Relaxed structures from a DFT study of an adlayer of CH3C on Si-terminated IrSi(011) (axes b < a < c)

They can include metastable forms and reference structures, such as a clean host or a free molecule. Learned potentials proposed many of the starting structures, and made any amorphous part.

A slab (C26H39Ir48Si48), relaxed in rev-vdW-DF2 with the first 48 atoms held:
161
Lattice="13.176 0 0 -5.5698 11.9409 0 0 0 25" pbc="T T F"
Si 6.923 2.416 6
Si -0.296 2.818 6
Si 2.237 5.401 6
Si 8.194 5.803 6
Si -2.449 8.386 6
Si 3.507 8.788 6
Si 6.04 11.371 6
Si -1.179 11.774 6
Ir 0.398 0.6 6.788
Ir 4.62 2.107 6.788
Ir 8.888 3.585 6.788
Ir -0.066 5.092 6.788
Ir 4.201 6.571 6.788
Ir 8.423 8.078 6.788
Ir -0.485 9.556 6.788
Ir 3.737 11.063 6.788
Ir 6.696 0.194 7.05
Ir 10.963 1.672 7.05
Ir 2.009 3.179 7.05
Ir 6.277 4.657 7.05
Ir -2.677 6.164 7.05
Ir 1.59 7.643 7.05
Ir 5.812 9.15 7.05
Ir -3.096 10.628 7.05
Si 2.703 0.961 7.837
Si 8.66 1.364 7.837
Si 11.193 3.947 7.837
Si 3.973 4.349 7.837
Si 6.506 6.932 7.837
Si -0.713 7.334 7.837
Si 1.82 9.917 7.837
Si 7.777 10.319 7.837
Si 12.434 0.724 8.916
Si 5.215 1.126 8.916
Si 7.747 3.709 8.916
Si 0.528 4.111 8.916
Si 3.061 6.694 8.916
Si 9.018 7.096 8.916
Si -1.625 9.68 8.916
Si 4.331 10.082 8.916
Ir 10.131 0.415 9.704
Ir 1.222 1.894 9.704
Ir 5.444 3.401 9.704
Ir 9.712 4.879 9.704
Ir 0.758 6.386 9.704
Ir 5.025 7.864 9.704
Ir -3.929 9.371 9.704
Ir 0.339 10.849 9.704
Ir 7.519 1.523 9.889
Ir 2.825 4.468 9.894
Ir 7.1 5.954 9.915
Ir -1.843 7.504 9.914
Ir 6.623 10.431 9.949
Ir -2.274 11.928 9.944
Ir 11.788 2.94 10.024
Ir 2.434 8.918 10.021
Si -1.174 5.284 10.618
Si 2.676 11.239 10.611
Si 3.546 2.249 10.725
Si 9.503 2.644 10.702
Si 4.78 5.629 10.714
Si 0.171 8.582 10.704
Si 7.304 8.206 10.843
Si -4.643 11.622 10.786
Si 8.493 5.026 11.808
Si 1.356 5.375 11.834
Si -3.332 8.462 11.834
Si -0.828 10.829 11.794
Si 0.005 1.951 11.894
Si 5.926 2.459 11.869
Si 3.901 7.96 11.863
Si 5.224 11.368 11.879
Ir 6.725 0.229 12.241
Ir -2.687 6.24 12.306
Ir 2.083 3.12 12.385
Ir 6.206 4.746 12.44
Ir -3.223 10.739 12.468
Ir -0.696 4.127 12.583
Ir 3.154 10.081 12.611
Ir 8.257 2.757 12.657
Ir -1.008 8.627 12.698
Ir 6.009 9.172 12.668
Ir 4.172 1.056 12.883
Ir 10.819 1.756 13.063
Ir 3.665 5.739 13.115
Ir 1.592 7.569 13.074
Ir 8.082 7.331 13.24
Si 8.836 0.437 13.44
Si 5.653 6.847 13.417
Ir 12.933 0.045 13.525
Si -0.494 6.367 13.468
Si 8.236 9.608 13.683
Si 1.771 1.371 14.095
Si 3.732 3.145 14.116
Si 1.125 10.679 14.13
C -2.7 11.839 14.14
C 5.719 0.364 14.162
C 9.567 3.184 14.196
C 5.027 4.441 14.245
Si 10.453 4.806 14.184
C 0.4 8.984 14.237
C 9.538 6.452 14.385
C 2.595 6.67 14.453
C 6.483 7.912 14.54
C 11.755 1.14 14.611
C -0.912 5.012 14.646
C 2.902 11.02 14.641
H 6.331 2.311 14.917
C 7.852 10.73 15.036
H -2.799 8.348 15.133
C 6.094 1.3 15.282
H -1.309 10.645 15.258
C 2.523 2.537 15.363
C -2.231 11.211 15.414
H 1.036 4.677 15.483
H 6.536 5.388 15.533
C -3.077 7.338 15.484
H 4.815 10.595 15.541
C 9.004 2.877 15.581
C 5.629 4.768 15.608
H 8.03 3.381 15.683
C 0.075 8.57 15.67
H 8.849 1.804 15.779
C -0.023 4.546 15.751
H -0.04 7.481 15.797
H -2.983 10.512 15.809
C 3.741 10.523 15.779
H 6.949 0.932 15.874
C 2.777 6.765 15.917
H 5.24 1.387 15.979
H -0.157 3.484 15.987
H -2.204 6.899 15.993
C 6.507 8.157 16.014
H -0.858 9.025 16.034
H 3.525 9.47 16.019
C 11.666 1.4 16.063
H 5.922 3.846 16.138
H 3.703 7.342 16.096
H 3.535 0.028 16.193
H 11.263 2.394 16.273
H 4.92 5.286 16.275
H 9.313 7.462 16.253
H 5.809 8.949 16.32
H 9.626 3.286 16.398
H 2.939 5.769 16.357
H 1.956 7.26 16.447
H 7.502 8.426 16.391
H 0.866 8.911 16.363
H 10.987 0.665 16.529
H 6.207 7.239 16.547
C 7.916 10.895 16.506
H -0.535 1.303 16.554
H -0.214 5.117 16.682
H 3.546 11.112 16.698
C 2.352 2.739 16.83
H -4.778 11.847 16.789
H 8.47 10.085 17.005
H 6.905 10.916 16.953
H 1.38 2.403 17.224
H 2.505 3.778 17.166
H 3.126 2.138 17.354

A slab (C26H39Ir48Si48), relaxed in rev-vdW-DF2 with the first 48 atoms held:
161
Lattice="13.176 0 0 -5.5698 11.9409 0 0 0 25" pbc="T T F"
Si 6.923 2.416 6
Si -0.296 2.818 6
Si 2.237 5.401 6
Si 8.194 5.803 6
Si -2.449 8.386 6
Si 3.507 8.788 6
Si 6.04 11.371 6
Si -1.179 11.774 6
Ir 0.398 0.6 6.788
Ir 4.62 2.107 6.788
Ir 8.888 3.585 6.788
Ir -0.066 5.092 6.788
Ir 4.201 6.571 6.788
Ir 8.423 8.078 6.788
Ir -0.485 9.556 6.788
Ir 3.737 11.063 6.788
Ir 6.696 0.194 7.05
Ir 10.963 1.672 7.05
Ir 2.009 3.179 7.05
Ir 6.277 4.657 7.05
Ir -2.677 6.164 7.05
Ir 1.59 7.643 7.05
Ir 5.812 9.15 7.05
Ir -3.096 10.628 7.05
Si 2.703 0.961 7.837
Si 8.66 1.364 7.837
Si 11.193 3.947 7.837
Si 3.973 4.349 7.837
Si 6.506 6.932 7.837
Si -0.713 7.334 7.837
Si 1.82 9.917 7.837
Si 7.777 10.319 7.837
Si 12.434 0.724 8.916
Si 5.215 1.126 8.916
Si 7.747 3.709 8.916
Si 0.528 4.111 8.916
Si 3.061 6.694 8.916
Si 9.018 7.096 8.916
Si -1.625 9.68 8.916
Si 4.331 10.082 8.916
Ir 10.131 0.415 9.704
Ir 1.222 1.894 9.704
Ir 5.444 3.401 9.704
Ir 9.712 4.879 9.704
Ir 0.758 6.386 9.704
Ir 5.025 7.864 9.704
Ir -3.929 9.371 9.704
Ir 0.339 10.849 9.704
Ir 7.523 1.524 9.888
Ir 2.826 4.472 9.918
Ir 7.1 5.95 9.908
Ir -1.844 7.498 9.914
Ir 6.622 10.433 9.939
Ir 11.786 2.951 10.045
Ir 2.43 8.914 10.016
Ir -2.266 11.929 9.954
Si 2.68 11.23 10.597
Si 3.548 2.255 10.719
Si 9.497 2.65 10.707
Si -1.171 5.29 10.658
Si 4.784 5.633 10.701
Si 0.175 8.559 10.721
Si 7.301 8.211 10.823
Si -4.637 11.614 10.778
Si 5.942 2.445 11.84
Si 8.494 5.027 11.808
Si -3.331 8.458 11.82
Si -0.811 10.769 11.788
Si -0.026 1.964 11.885
Si 1.321 5.374 11.857
Si 3.873 7.952 11.859
Si 5.206 11.386 11.868
Ir 6.735 0.209 12.219
Ir -2.702 6.245 12.321
Ir 2.057 3.118 12.399
Ir 6.202 4.747 12.43
Ir -3.205 10.722 12.474
Ir -0.713 4.141 12.632
Ir 5.972 9.188 12.639
Ir 3.152 10.08 12.608
Ir 8.247 2.765 12.665
Ir -1.005 8.596 12.721
Ir 4.194 1.003 12.836
Ir 10.804 1.786 13.067
Ir 3.647 5.723 13.103
Ir 1.565 7.544 13.109
Ir 8.024 7.349 13.178
Si 8.83 0.45 13.428
Si 5.626 6.849 13.393
Ir 12.885 0.019 13.486
Si -0.529 6.31 13.614
Si 8.216 9.61 13.648
Si 1.702 1.213 13.952
Si 3.864 3.065 13.977
C 5.74 0.354 14.134
Si 1.141 10.666 14.114
C 9.559 3.217 14.211
C 5.035 4.437 14.226
Si 10.37 4.887 14.218
C 0.393 8.985 14.249
C -2.634 11.841 14.153
C 9.434 6.517 14.387
C 2.632 6.685 14.466
C 6.429 7.953 14.497
C 11.777 1.187 14.59
C 2.908 11.039 14.637
C 2.205 2.8 14.718
H 6.382 2.299 14.869
C -1.15 5.269 14.997
H -3 8.492 15.03
C 7.83 10.726 15.005
C 6.115 1.3 15.248
H 1.573 4.717 15.44
C -3.224 7.488 15.434
H -1.221 10.808 15.423
C -2.197 11.298 15.478
C 9.033 2.865 15.6
H 0.392 3.423 15.633
C 5.598 4.754 15.6
H 6.37 5.538 15.574
H 4.826 10.707 15.562
H 8.06 3.361 15.744
C 1.458 3.649 15.667
C 0.043 8.614 15.69
H 8.889 1.786 15.771
C 3.753 10.613 15.798
H 6.955 0.926 15.857
H 5.255 1.416 15.933
C 2.891 6.921 15.904
H 0.018 7.529 15.866
H -2.921 10.564 15.861
C 11.784 1.511 16.03
H 6.078 3.864 16.037
H -2.326 7.146 15.959
H 3.845 7.471 15.976
C 6.458 8.211 15.969
H -0.943 9.002 15.986
H 3.564 9.57 16.092
H 3.448 0.167 16.228
H 11.405 2.521 16.204
H 9.163 7.609 16.199
H 4.816 5.059 16.316
H 7.454 8.473 16.347
H 5.773 9.019 16.262
H 9.674 3.252 16.412
H 2.113 7.51 16.403
H 0.768 9.052 16.402
H -0.389 1.428 16.465
C -0.845 5.165 16.471
H 3.033 5.977 16.453
H 6.144 7.306 16.517
C 7.916 10.918 16.47
H 11.123 0.813 16.576
H 1.818 3.476 16.701
H 3.539 11.243 16.685
H -4.761 11.867 16.727
H 0.156 5.515 16.763
H -0.975 4.159 16.896
H 6.911 10.966 16.927
H -1.573 5.798 17.012
H -4.712 10.108 16.977

A slab (C26H39Ir48Si48), relaxed in rev-vdW-DF2 with the first 48 atoms held:
161
Lattice="13.176 0 0 -5.5698 11.9409 0 0 0 25" pbc="T T F"
Si 6.923 2.416 6
Si -0.296 2.818 6
Si 2.237 5.401 6
Si 8.194 5.803 6
Si -2.449 8.386 6
Si 3.507 8.788 6
Si 6.04 11.371 6
Si -1.179 11.774 6
Ir 0.398 0.6 6.788
Ir 4.62 2.107 6.788
Ir 8.888 3.585 6.788
Ir -0.066 5.092 6.788
Ir 4.201 6.571 6.788
Ir 8.423 8.078 6.788
Ir -0.485 9.556 6.788
Ir 3.737 11.063 6.788
Ir 6.696 0.194 7.05
Ir 10.963 1.672 7.05
Ir 2.009 3.179 7.05
Ir 6.277 4.657 7.05
Ir -2.677 6.164 7.05
Ir 1.59 7.643 7.05
Ir 5.812 9.15 7.05
Ir -3.096 10.628 7.05
Si 2.703 0.961 7.837
Si 8.66 1.364 7.837
Si 11.193 3.947 7.837
Si 3.973 4.349 7.837
Si 6.506 6.932 7.837
Si -0.713 7.334 7.837
Si 1.82 9.917 7.837
Si 7.777 10.319 7.837
Si 12.434 0.724 8.916
Si 5.215 1.126 8.916
Si 7.747 3.709 8.916
Si 0.528 4.111 8.916
Si 3.061 6.694 8.916
Si 9.018 7.096 8.916
Si -1.625 9.68 8.916
Si 4.331 10.082 8.916
Ir 10.131 0.415 9.704
Ir 1.222 1.894 9.704
Ir 5.444 3.401 9.704
Ir 9.712 4.879 9.704
Ir 0.758 6.386 9.704
Ir 5.025 7.864 9.704
Ir -3.929 9.371 9.704
Ir 0.339 10.849 9.704
Ir 7.519 1.523 9.889
Ir 2.825 4.468 9.894
Ir 7.1 5.955 9.915
Ir -1.843 7.504 9.914
Ir 6.623 10.431 9.949
Ir -2.274 11.928 9.944
Ir 11.788 2.94 10.024
Ir 2.434 8.918 10.021
Si -1.174 5.284 10.618
Si 2.676 11.239 10.611
Si 3.546 2.249 10.725
Si 9.503 2.644 10.701
Si 4.78 5.629 10.714
Si 0.171 8.582 10.704
Si 7.304 8.206 10.843
Si -4.642 11.622 10.786
Si 8.493 5.026 11.808
Si 1.357 5.376 11.834
Si -3.332 8.462 11.834
Si -0.829 10.83 11.794
Si 0.005 1.951 11.893
Si 5.926 2.459 11.87
Si 3.901 7.96 11.863
Si 5.224 11.368 11.879
Ir 6.725 0.229 12.241
Ir -2.687 6.24 12.306
Ir 2.083 3.121 12.385
Ir 6.206 4.746 12.44
Ir -3.223 10.739 12.469
Ir -0.695 4.127 12.582
Ir 3.155 10.081 12.611
Ir 8.258 2.757 12.656
Ir -1.008 8.628 12.699
Ir 6.009 9.172 12.669
Ir 4.172 1.056 12.884
Ir 10.819 1.756 13.062
Ir 3.665 5.74 13.115
Ir 1.592 7.569 13.075
Ir 8.083 7.331 13.24
Si 8.836 0.438 13.439
Si 5.654 6.847 13.418
Ir 12.934 0.046 13.524
Si -0.495 6.368 13.467
Si 8.236 9.608 13.684
Si 1.773 1.372 14.095
Si 3.732 3.146 14.117
Si 1.125 10.679 14.13
C -2.701 11.838 14.141
C 5.719 0.364 14.162
C 9.568 3.183 14.195
C 5.028 4.441 14.245
Si 10.454 4.805 14.184
C 0.401 8.984 14.237
C 9.539 6.452 14.385
C 2.598 6.673 14.454
C 6.484 7.912 14.541
C 11.758 1.145 14.61
C -0.911 5.011 14.645
C 2.903 11.021 14.641
H 6.329 2.31 14.919
C 7.851 10.731 15.036
H -2.798 8.347 15.133
C 6.093 1.299 15.283
H -1.306 10.655 15.268
C 2.525 2.536 15.364
C -2.233 11.213 15.418
H 1.042 4.702 15.476
H 6.534 5.393 15.533
C -3.076 7.337 15.484
H 4.818 10.603 15.541
C 9.005 2.874 15.58
C 5.631 4.767 15.608
H 8.032 3.379 15.684
C -0.014 4.549 15.746
C 0.074 8.57 15.67
H 8.849 1.801 15.776
H -0.039 7.481 15.798
H -2.983 10.509 15.808
C 3.744 10.527 15.779
H 6.948 0.93 15.874
C 2.784 6.772 15.918
H 5.239 1.383 15.98
H -0.126 3.482 15.972
H -2.202 6.898 15.992
C 6.508 8.158 16.015
H -0.859 9.025 16.033
H 3.532 9.473 16.019
C 11.674 1.412 16.06
H 5.931 3.846 16.133
H 3.708 7.353 16.092
H 3.521 0.033 16.198
H 11.28 2.412 16.264
H 4.92 5.278 16.278
H 9.314 7.46 16.253
H 5.812 8.951 16.321
H 9.628 3.281 16.398
H 2.951 5.778 16.359
H 1.962 7.264 16.448
H 7.503 8.423 16.392
H 0.865 8.912 16.364
H 10.987 0.687 16.531
H 6.205 7.24 16.547
C 7.911 10.897 16.506
H -0.528 1.31 16.551
H -0.214 5.109 16.682
H 3.547 11.115 16.698
C 2.354 2.741 16.832
H -4.78 11.847 16.789
H 8.462 10.086 17.007
H 6.899 10.921 16.95
H 2.379 3.798 17.149
H 1.435 2.295 17.246
H 3.206 2.255 17.353

A slab (C26H39Ir48Si48), relaxed in rev-vdW-DF2 with the first 48 atoms held:
161
Lattice="13.176 0 0 -5.5698 11.9409 0 0 0 25" pbc="T T F"
Si 6.923 2.416 6
Si -0.296 2.818 6
Si 2.237 5.401 6
Si 8.194 5.803 6
Si -2.449 8.386 6
Si 3.507 8.788 6
Si 6.04 11.371 6
Si -1.179 11.774 6
Ir 0.398 0.6 6.788
Ir 4.62 2.107 6.788
Ir 8.888 3.585 6.788
Ir -0.066 5.092 6.788
Ir 4.201 6.571 6.788
Ir 8.423 8.078 6.788
Ir -0.485 9.556 6.788
Ir 3.737 11.063 6.788
Ir 6.696 0.194 7.05
Ir 10.963 1.672 7.05
Ir 2.009 3.179 7.05
Ir 6.277 4.657 7.05
Ir -2.677 6.164 7.05
Ir 1.59 7.643 7.05
Ir 5.812 9.15 7.05
Ir -3.096 10.628 7.05
Si 2.703 0.961 7.837
Si 8.66 1.364 7.837
Si 11.193 3.947 7.837
Si 3.973 4.349 7.837
Si 6.506 6.932 7.837
Si -0.713 7.334 7.837
Si 1.82 9.917 7.837
Si 7.777 10.319 7.837
Si 12.434 0.724 8.916
Si 5.215 1.126 8.916
Si 7.747 3.709 8.916
Si 0.528 4.111 8.916
Si 3.061 6.694 8.916
Si 9.018 7.096 8.916
Si -1.625 9.68 8.916
Si 4.331 10.082 8.916
Ir 10.131 0.415 9.704
Ir 1.222 1.894 9.704
Ir 5.444 3.401 9.704
Ir 9.712 4.879 9.704
Ir 0.758 6.386 9.704
Ir 5.025 7.864 9.704
Ir -3.929 9.371 9.704
Ir 0.339 10.849 9.704
Ir 2.825 4.481 9.886
Ir 7.097 5.946 9.917
Ir -1.84 7.506 9.93
Ir 6.623 10.433 9.946
Ir -2.273 11.931 9.947
Ir 7.511 1.513 9.972
Ir 11.79 2.938 10.024
Ir 2.441 8.914 10.021
Si -1.172 5.283 10.624
Si 2.667 11.248 10.611
Si 3.53 2.275 10.673
Si 9.519 2.639 10.718
Si 4.787 5.62 10.728
Si 0.181 8.572 10.715
Si 7.312 8.201 10.83
Si -4.64 11.627 10.778
Si 5.973 2.478 11.826
Si 8.494 4.994 11.813
Si 1.35 5.4 11.846
Si -3.327 8.448 11.827
Si -0.838 10.811 11.783
Si 0.016 1.961 11.904
Si 3.918 7.923 11.852
Si 5.28 11.411 11.868
Ir -2.695 6.22 12.316
Ir 2.076 3.147 12.363
Ir -3.203 10.742 12.448
Ir 6.646 0.171 12.481
Ir 6.213 4.755 12.467
Ir -0.702 4.124 12.591
Ir 6.035 9.182 12.646
Ir 3.234 10.062 12.555
Ir 8.274 2.714 12.674
Ir -1.019 8.599 12.71
Ir 4.117 1.216 12.863
Ir 10.84 1.738 13.12
Ir 1.593 7.574 13.135
Ir 3.684 5.765 13.151
Ir 8.091 7.326 13.228
Si 5.673 6.873 13.441
Ir 12.983 0.051 13.514
Si 8.878 0.389 13.516
Si -0.494 6.357 13.486
Si 8.241 9.602 13.661
C 5.634 0.863 14.022
Si 1.417 10.304 14
Si 1.827 1.384 14.137
C -2.675 11.813 14.123
C 9.575 3.151 14.228
Si 3.647 3.267 14.156
Si 10.443 4.781 14.192
C 5.041 4.452 14.273
C 0.292 8.923 14.337
C 9.525 6.425 14.386
C 2.594 6.651 14.5
C 11.805 1.116 14.642
C 6.518 7.94 14.552
C -0.924 4.997 14.655
C 3.035 10.922 14.701
C 7.967 10.745 15.019
H -1.072 10.759 15.107
H -2.814 8.31 15.155
C -2.065 11.176 15.331
C 5.959 1.2 15.416
H 6.513 2.153 15.363
C 2.565 2.529 15.431
H 1.016 4.552 15.472
C -3.097 7.299 15.496
H 4.987 10.541 15.522
C 9.009 2.847 15.611
C 5.649 4.78 15.632
H 6.552 5.404 15.553
H 8.072 3.413 15.739
H -2.683 10.333 15.674
H 8.795 1.778 15.791
C -0.046 4.508 15.76
C -0.02 8.527 15.769
C 3.925 10.422 15.794
H 6.643 0.47 15.88
H -0.149 7.441 15.9
H 5.068 1.362 16.039
H -0.25 3.465 16.032
C 2.724 6.685 15.972
H -2.229 6.852 16.006
C 6.599 8.177 16.027
H 3.755 9.356 16.007
C 11.732 1.321 16.104
H -0.944 8.999 16.133
H 5.953 3.858 16.156
H 3.67 7.207 16.209
H -1.971 11.883 16.173
H 4.942 5.287 16.31
H 9.289 7.415 16.261
H 11.232 2.257 16.364
H 9.66 3.2 16.433
H 2.821 5.663 16.375
H 7.599 8.478 16.364
H 5.891 8.939 16.377
H 1.906 7.198 16.49
H 0.784 8.86 16.45
C -5.036 10.915 16.477
H 11.153 0.5 16.564
H -0.447 1.313 16.561
H 6.355 7.242 16.561
H -0.183 5.12 16.675
H 3.741 10.979 16.735
H -4.575 11.886 16.732
C 2.455 2.631 16.916
H -4.419 10.122 16.93
H 7.164 10.893 16.996
H 1.579 3.214 17.255
H 2.351 1.637 17.396
H 3.34 3.122 17.36

A slab (C28H42Ir48Si48), relaxed in rev-vdW-DF2 with the first 48 atoms held:
166
Lattice="13.176 0 0 -5.5698 11.9409 0 0 0 25" pbc="T T F"
Si 6.923 2.416 6
Si -0.296 2.818 6
Si 2.237 5.401 6
Si 8.194 5.803 6
Si -2.449 8.386 6
Si 3.507 8.788 6
Si 6.04 11.371 6
Si -1.179 11.774 6
Ir 0.398 0.6 6.788
Ir 4.62 2.107 6.788
Ir 8.888 3.585 6.788
Ir -0.066 5.092 6.788
Ir 4.201 6.571 6.788
Ir 8.423 8.078 6.788
Ir -0.485 9.556 6.788
Ir 3.737 11.063 6.788
Ir 6.696 0.194 7.05
Ir 10.963 1.672 7.05
Ir 2.009 3.179 7.05
Ir 6.277 4.657 7.05
Ir -2.677 6.164 7.05
Ir 1.59 7.643 7.05
Ir 5.812 9.15 7.05
Ir -3.096 10.628 7.05
Si 2.703 0.961 7.837
Si 8.66 1.364 7.837
Si 11.193 3.947 7.837
Si 3.973 4.349 7.837
Si 6.506 6.932 7.837
Si -0.713 7.334 7.837
Si 1.82 9.917 7.837
Si 7.777 10.319 7.837
Si 12.434 0.724 8.916
Si 5.215 1.126 8.916
Si 7.747 3.709 8.916
Si 0.528 4.111 8.916
Si 3.061 6.694 8.916
Si 9.018 7.096 8.916
Si -1.625 9.68 8.916
Si 4.331 10.082 8.916
Ir 10.131 0.415 9.704
Ir 1.222 1.894 9.704
Ir 5.444 3.401 9.704
Ir 9.712 4.879 9.704
Ir 0.758 6.386 9.704
Ir 5.025 7.864 9.704
Ir -3.929 9.371 9.704
Ir 0.339 10.849 9.704
Ir 3.311 0.01 9.875
Ir -1.361 3.003 9.891
Ir 2.803 4.397 9.905
Ir 7.117 5.99 9.92
Ir 2.45 8.958 9.886
Ir 6.603 10.392 9.92
Ir -1.862 7.453 9.993
Ir 7.526 1.477 10.051
Si 0.171 8.616 10.612
Si 9.489 2.674 10.701
Si 7.293 8.249 10.715
Si -4.644 11.639 10.734
Si 3.47 2.246 10.836
Si -1.123 5.231 10.828
Si 4.698 5.664 10.768
Si 2.643 11.193 10.885
Si 5.936 2.392 11.834
Si 8.666 5.098 11.807
Si 1.569 5.278 11.775
Si -0.724 11.094 11.82
Si 5.341 11.315 11.771
Si 0.251 2.13 11.905
Si 4.01 8.091 11.898
Si -3.39 8.398 11.874
Ir 6.308 4.761 12.285
Ir -3.108 10.743 12.268
Ir 11.032 1.847 12.352
Ir 1.656 7.793 12.362
Ir -1.092 8.755 12.607
Ir -2.434 6.203 12.747
Ir 7.896 7.22 12.727
Ir 4.154 1.279 13.041
Ir 8.102 2.706 12.954
Ir 5.93 9.178 13.113
Ir 12.888 0.015 13.214
Ir 2.177 3.19 13.246
Ir -0.389 4.32 13.195
Ir 3.473 5.927 13.236
Ir 3.38 10.356 13.213
Si 10.195 3.777 13.342
Si 0.887 9.716 13.49
Ir 6.693 0.259 13.576
Si 5.663 6.771 13.624
Si 1.947 0.714 13.745
Si 0.216 6.466 13.814
Si 9.611 0.552 13.898
Si -4.453 10.156 14.056
C 7.03 3.953 14.213
C -1.325 7.41 14.164
C 11.396 0.895 14.297
Si 5.177 4.16 14.287
C 1.971 6.799 14.305
C 7.751 8.618 14.287
C -2.055 4.809 14.446
C 5.046 0.225 14.496
C 3.888 2.861 14.472
C 4.805 9.836 14.52
C 8.151 1.393 14.633
C 0.932 3.814 14.571
H 8.486 5.537 14.655
C 1.852 10.574 14.738
C 4.908 5.836 15.025
H -2.481 8.972 15.12
C -4.414 11.677 15.105
C 7.835 4.806 15.172
C -1.923 8.056 15.382
C 11.625 1.65 15.573
H -0.635 2.254 15.555
C 2.166 7.528 15.59
H 3.064 8.158 15.577
H -0.603 10.39 15.643
C 7.66 8.108 15.719
H -2.098 11.374 15.724
C -1.002 11.418 15.676
H 10.778 2.327 15.777
H 8.493 4.167 15.774
H 1.293 8.168 15.809
C 3.758 2.482 15.942
C -2.063 5.082 15.913
H 7.203 5.37 15.871
H -2.632 7.394 15.894
H 8.49 7.412 15.921
H 6.731 7.568 15.944
C 5.134 10.083 15.946
C 7.861 1.841 16.045
C 1.066 4.05 16.03
H 7 2.522 16.092
H -1.145 8.335 16.116
H 6.217 10.159 16.086
H 2.986 1.723 16.15
H 1.914 4.728 16.211
H 10.142 5.483 16.246
C 2.092 10.634 16.21
H 4.719 2.091 16.318
H -1.285 5.782 16.253
H 4.669 10.995 16.34
H 11.677 0.955 16.428
H 2.245 6.821 16.433
H 8.726 2.353 16.502
H 1.302 3.107 16.545
H -1.915 4.138 16.464
H 0.169 4.477 16.49
C 4.691 6.11 16.491
H 7.766 8.924 16.456
H 2.871 11.35 16.486
H 3.536 3.367 16.559
H 4.776 9.24 16.562
H 2.406 9.664 16.613
C -4.678 11.92 16.564
H -0.621 11.876 16.604
H 7.633 0.995 16.702
H 4.544 7.168 16.75
H 0.786 1.041 16.83
H 1.185 10.924 16.76
H 3.835 5.555 16.908
H 7.606 11.399 16.945
H 5.574 5.764 17.062
H -3.822 11.53 17.148
